Relaxed structures: Fm-3m Pt(111) on P-3m1 NiTe2(0001)

13 cells of Pt(111) on 7 of NiTe2(0001), with [4-1-3] along [5-4-10]; the film is strained by +1.5% and +1.5% in the plane and −1.8% along its normal. The learned potential PET-MAD placed the film on the substrate, for up to three pairs of terminations. DFT then relaxed up to 6 Å on each side of the interface, with the rest of the substrate held and the rest of the film rigid, and the same atoms of each slab alone.

The interface (Ni21Pt78Te42), relaxed in r2SCAN+rVV10:
141
Lattice="-1.9245 10.0001 0 -7.6981 -6.6667 0 0 0 40.32" pbc="T T F"
Te -7.698 -2.228 6.759
Te -3.849 -2.228 6.759
Te -5.774 1.106 6.759
Te -1.925 1.106 6.759
Te -7.698 4.439 6.759
Te -3.849 4.439 6.759
Te -1.925 7.772 6.759
Ni -5.773 -3.341 8.086
Ni -7.697 -0.007 8.086
Ni -3.848 -0.007 8.086
Ni -5.773 3.326 8.086
Ni -1.924 3.326 8.086
Ni -3.848 6.659 8.086
Ni -1.924 9.993 8.086
Te -7.699 -4.45 9.364
Te -5.775 -1.116 9.364
Te -1.926 -1.116 9.364
Te -7.699 2.217 9.364
Te -3.85 2.217 9.364
Te -5.775 5.55 9.364
Te -1.926 5.55 9.364
Te -7.698 -2.222 12.098
Te -3.849 -2.222 12.098
Te -5.773 1.111 12.098
Te -1.924 1.111 12.098
Te -7.698 4.444 12.098
Te -3.849 4.444 12.098
Te -1.925 7.778 12.098
Ni -5.773 -3.333 13.401
Ni -7.698 0 13.401
Ni -3.849 0 13.401
Ni 0 0 13.401
Ni -5.773 3.333 13.401
Ni -1.925 3.333 13.401
Ni -3.849 6.667 13.401
Te -7.698 -4.445 14.703
Te -5.774 -1.111 14.703
Te -1.924 -1.111 14.703
Te -7.698 2.222 14.703
Te -3.849 2.222 14.703
Te -5.773 5.556 14.703
Te -1.924 5.556 14.703
Te -7.688 4.429 17.217
Te -7.706 -2.193 17.385
Te -3.84 -2.184 17.43
Te -5.718 1.071 17.434
Te -1.963 1.065 17.433
Te -3.795 4.415 17.392
Te -1.948 7.728 17.387
Ni -5.774 -3.352 18.589
Ni -9.6 3.314 18.59
Ni -5.77 3.326 18.596
Ni -7.706 -0.013 18.686
Ni -1.904 3.326 18.698
Ni -3.834 6.636 18.692
Ni -3.84 -0.019 18.84
Te -7.632 -4.485 19.873
Te -7.698 2.258 19.882
Te -5.816 5.503 19.875
Te -1.93 -1.183 20.139
Te -5.806 -1.095 20.131
Te -3.789 2.211 20.157
Te -1.918 5.536 20.201
Pt -7.119 -4.617 22.367
Pt -5.475 -2.324 22.407
Pt -8.3 -2.057 22.396
Pt -1.005 -0.251 22.407
Pt -3.845 0.009 22.377
Pt -6.643 0.242 22.359
Pt -2.229 2.305 22.368
Pt -5.046 2.584 22.42
Pt -7.827 2.808 22.374
Pt -3.403 4.891 22.396
Pt -6.21 5.145 22.372
Pt -1.755 7.173 22.392
Pt -4.579 7.457 22.363
Pt -7.236 -6.239 24.631
Pt -5.631 -3.91 24.63
Pt -7.966 1.195 24.645
Pt -0.749 2.994 24.643
Pt -6.352 3.536 24.636
Pt -4.731 5.857 24.641
Pt -3.991 -1.591 24.668
Pt -6.815 -1.354 24.668
Pt -2.362 0.696 24.672
Pt -5.168 0.959 24.674
Pt -3.544 3.278 24.675
Pt -1.919 5.57 24.685
Pt -3.089 8.128 24.672
Pt -4.15 -3.217 26.862
Pt -6.952 -2.962 26.866
Pt -2.513 -0.912 26.88
Pt -5.327 -0.647 26.88
Pt -8.135 -0.386 26.879
Pt -0.869 1.391 26.862
Pt -3.688 1.656 26.882
Pt -6.504 1.925 26.865
Pt -9.314 2.171 26.868
Pt -2.056 3.957 26.879
Pt -4.881 4.224 26.869
Pt -7.691 4.48 26.858
Pt -3.261 6.524 26.879
Pt -7.099 -4.571 29.068
Pt -5.471 -2.263 29.068
Pt -8.284 -2.007 29.068
Pt -1.03 -0.212 29.068
Pt -3.842 0.044 29.068
Pt -6.655 0.301 29.068
Pt -2.214 2.352 29.068
Pt -5.027 2.608 29.068
Pt -7.84 2.865 29.068
Pt -3.398 4.916 29.068
Pt -6.211 5.173 29.068
Pt -1.77 7.224 29.068
Pt -4.583 7.48 29.068
Pt -7.248 -6.193 31.274
Pt -5.62 -3.885 31.274
Pt -3.991 -1.577 31.274
Pt -6.804 -1.321 31.274
Pt -2.363 0.731 31.274
Pt -5.176 0.987 31.274
Pt -7.988 1.243 31.274
Pt -0.734 3.038 31.274
Pt -3.547 3.295 31.274
Pt -6.36 3.551 31.274
Pt -1.919 5.602 31.274
Pt -4.731 5.859 31.274
Pt -3.103 8.166 31.274
Pt -4.142 -3.197 33.519
Pt -6.955 -2.94 33.519
Pt -2.513 -0.889 33.519
Pt -5.326 -0.633 33.519
Pt -8.139 -0.376 33.519
Pt -0.885 1.419 33.519
Pt -3.698 1.675 33.519
Pt -6.51 1.932 33.519
Pt -9.323 2.188 33.519
Pt -2.069 3.983 33.519
Pt -4.882 4.239 33.519
Pt -7.695 4.496 33.519
Pt -3.254 6.547 33.519

The strained slab of Fm-3m Pt(111) alone (Pt78), relaxed in r2SCAN+rVV10:
78
Lattice="-1.9245 10.0001 0 -7.6981 -6.6667 0 0 0 25.6" pbc="T T F"
Pt -7.102 -4.577 7.271
Pt -5.474 -2.269 7.271
Pt -8.287 -2.013 7.271
Pt -1.033 -0.218 7.271
Pt -3.845 0.039 7.271
Pt -6.658 0.295 7.271
Pt -2.217 2.346 7.271
Pt -5.03 2.603 7.271
Pt -7.843 2.859 7.271
Pt -3.401 4.91 7.271
Pt -6.214 5.167 7.271
Pt -1.773 7.218 7.271
Pt -4.586 7.474 7.271
Pt -7.255 -6.21 9.516
Pt -5.627 -3.902 9.516
Pt -3.998 -1.594 9.516
Pt -6.811 -1.338 9.516
Pt -2.37 0.714 9.516
Pt -5.182 0.97 9.516
Pt -7.995 1.226 9.516
Pt -0.741 3.021 9.516
Pt -3.554 3.278 9.516
Pt -6.367 3.534 9.516
Pt -1.925 5.585 9.516
Pt -4.738 5.842 9.516
Pt -3.11 8.149 9.516
Pt -4.141 -3.229 11.711
Pt -6.954 -2.972 11.711
Pt -2.513 -0.921 11.711
Pt -5.326 -0.665 11.711
Pt -8.138 -0.408 11.711
Pt -0.884 1.387 11.711
Pt -3.697 1.643 11.711
Pt -6.51 1.9 11.711
Pt -9.323 2.156 11.711
Pt -2.069 3.951 11.711
Pt -4.881 4.207 11.711
Pt -7.694 4.464 11.711
Pt -3.253 6.515 11.711
Pt -7.098 -4.599 13.903
Pt -5.47 -2.291 13.903
Pt -8.283 -2.035 13.903
Pt -1.029 -0.24 13.903
Pt -3.841 0.016 13.903
Pt -6.654 0.273 13.903
Pt -2.213 2.324 13.903
Pt -5.026 2.581 13.903
Pt -7.838 2.837 13.903
Pt -3.397 4.888 13.903
Pt -6.21 5.145 13.903
Pt -1.769 7.196 13.903
Pt -4.582 7.452 13.903
Pt -7.247 -6.221 16.109
Pt -5.619 -3.913 16.109
Pt -3.99 -1.605 16.109
Pt -6.803 -1.349 16.109
Pt -2.362 0.702 16.109
Pt -5.175 0.959 16.109
Pt -7.987 1.215 16.109
Pt -0.733 3.01 16.109
Pt -3.546 3.267 16.109
Pt -6.359 3.523 16.109
Pt -1.918 5.574 16.109
Pt -4.73 5.831 16.109
Pt -3.102 8.139 16.109
Pt -4.141 -3.225 18.354
Pt -6.954 -2.968 18.354
Pt -2.512 -0.917 18.354
Pt -5.325 -0.661 18.354
Pt -8.138 -0.404 18.354
Pt -0.884 1.391 18.354
Pt -3.697 1.647 18.354
Pt -6.509 1.904 18.354
Pt -9.322 2.16 18.354
Pt -2.068 3.955 18.354
Pt -4.881 4.211 18.354
Pt -7.694 4.468 18.354
Pt -3.253 6.519 18.354
